Relaxed surfaces of Hf5O2 (C2/c)

Miller indices refer to the conventional cell with roughly a = 14.1 Å, b = 5.6 Å, c = 6.0 Å, beta = 104.8°. A slab's termination, or an adsorbate's site, needn't be the most stable one. Unless it was free, the lattice is the bulk crystal's, which may come from another functional.

A (100) slab with CO added as an adsorbate (CHf20O9), relaxed in r2SCAN with the first 20 atoms held:
30
Lattice="5.6181 0 0 0 6.007 0 0 0 27.1824" pbc="T T F"
Hf 0.391 2.258 6.442
Hf 5.227 5.262 6.442
O 4.26 1.151 6.845
O 1.358 4.154 6.845
Hf 2.369 0.175 7.472
Hf 3.249 3.178 7.472
Hf 5.115 0.961 8.983
Hf 0.503 3.965 8.983
Hf 2.336 1.796 10.298
Hf 3.282 4.799 10.298
O 4.231 0.722 11.01
O 1.387 3.725 11.01
Hf 5.145 2.667 11.67
Hf 0.473 5.67 11.67
Hf 3.282 0.458 13.012
Hf 2.336 3.461 13.012
O 4.196 2.403 13.672
O 1.422 5.406 13.672
Hf 0.473 1.329 14.384
Hf 5.145 4.332 14.384
Hf 3.353 2.101 15.719
Hf 2.342 5.187 15.686
Hf 0.563 3.013 17.121
Hf 5.273 0.046 17.333
O 4.29 2.057 17.803
O 1.559 4.966 17.769
Hf 3.281 3.807 18.306
Hf 2.573 0.764 18.43
C 4.363 5.564 19.118
O 3.311 5.287 19.932
